Relaxed surfaces of VSO5 (P4/n)

Miller indices refer to the conventional cell with roughly a = 6.2 Å, c = 4.0 Å. A slab's termination, or an adsorbate's site, needn't be the most stable one. Unless it was free, the lattice is the bulk crystal's, which may come from another functional.

A (001) slab (30 O, 6 S and 6 V atoms, net moment 6 μB), relaxed in r2SCAN+rVV10:
42
Lattice="6.1263 0 0 0 6.1263 0 0 0 28.0436" pbc="T T F"
O 4.595 4.595 7.155
V 4.595 4.595 8.707
O 4.986 0.401 9.065
O 4.204 2.663 9.065
O 0.401 4.204 9.065
O 2.663 4.986 9.065
S 4.595 1.532 9.91
S 1.532 4.595 9.91
O 3.437 1.155 10.76
O 5.752 1.908 10.76
O 1.908 3.437 10.76
O 1.155 5.752 10.76
V 1.532 1.532 11.221
O 4.595 4.595 11.253
O 1.532 1.532 12.805
V 4.595 4.595 12.838
O 4.979 0.394 13.169
O 4.211 2.669 13.169
O 0.394 4.211 13.169
O 2.669 4.979 13.169
S 4.595 1.532 14.022
S 1.532 4.595 14.022
O 3.458 1.147 14.875
O 5.732 1.916 14.875
O 1.916 3.458 14.875
O 1.147 5.732 14.875
V 1.532 1.532 15.205
O 4.595 4.595 15.239
O 1.532 1.532 16.791
V 4.595 4.595 16.823
O 4.971 0.374 17.284
O 4.218 2.689 17.284
O 0.374 4.218 17.284
O 2.689 4.971 17.284
S 4.595 1.532 18.134
S 1.532 4.595 18.134
O 3.464 1.141 18.978
O 5.726 1.923 18.978
O 1.923 3.464 18.978
O 1.141 5.726 18.978
V 1.532 1.532 19.336
O 1.532 1.532 20.889

A (001) slab (50 O, 10 S and 10 V atoms, net moment 10 μB), relaxed in r2SCAN+rVV10 with the first 26 atoms held:
70
Lattice="6.1263 0 0 0 6.1263 0 0 0 36.0193" pbc="T T F"
O 3.454 1.143 14.867
O 5.736 1.92 14.867
O 1.92 3.454 14.867
O 1.143 5.736 14.867
V 1.532 1.532 15.178
O 4.595 4.595 15.256
O 1.532 1.532 16.776
V 4.595 4.595 16.853
O 4.984 0.391 17.164
O 4.206 2.672 17.164
O 0.391 4.206 17.164
O 2.672 4.984 17.164
S 4.595 1.532 18.01
S 1.532 4.595 18.01
O 3.454 1.143 18.855
O 5.736 1.92 18.855
O 1.92 3.454 18.855
O 1.143 5.736 18.855
V 1.532 1.532 19.166
O 4.595 4.595 19.244
O 1.532 1.532 20.764
V 4.595 4.595 20.841
O 4.984 0.391 21.152
O 4.206 2.672 21.152
O 0.391 4.206 21.152
O 2.672 4.984 21.152
O 4.595 4.595 7.158
V 4.595 4.595 8.711
O 4.982 0.4 9.069
O 4.207 2.663 9.069
O 0.4 4.207 9.069
O 2.663 4.982 9.069
S 4.595 1.532 9.914
S 1.532 4.595 9.914
O 3.435 1.158 10.763
O 5.754 1.905 10.763
O 1.905 3.435 10.763
O 1.158 5.754 10.763
V 1.532 1.532 11.227
O 4.595 4.595 11.27
O 1.532 1.532 12.813
V 4.595 4.595 12.857
O 4.982 0.396 13.167
O 4.207 2.667 13.167
O 0.396 4.207 13.167
O 2.667 4.982 13.167
S 4.595 1.532 14.019
S 1.532 4.595 14.019
S 4.595 1.532 22
S 1.532 4.595 22
O 3.459 1.144 22.852
O 5.73 1.919 22.852
O 1.919 3.459 22.852
O 1.144 5.73 22.852
V 1.532 1.532 23.162
O 4.595 4.595 23.206
O 1.532 1.532 24.749
V 4.595 4.595 24.793
O 4.968 0.372 25.256
O 4.222 2.691 25.256
O 0.372 4.222 25.256
O 2.691 4.968 25.256
S 4.595 1.532 26.106
S 1.532 4.595 26.106
O 3.463 1.144 26.951
O 5.726 1.919 26.951
O 1.919 3.463 26.951
O 1.144 5.726 26.951
V 1.532 1.532 27.308
O 1.532 1.532 28.861
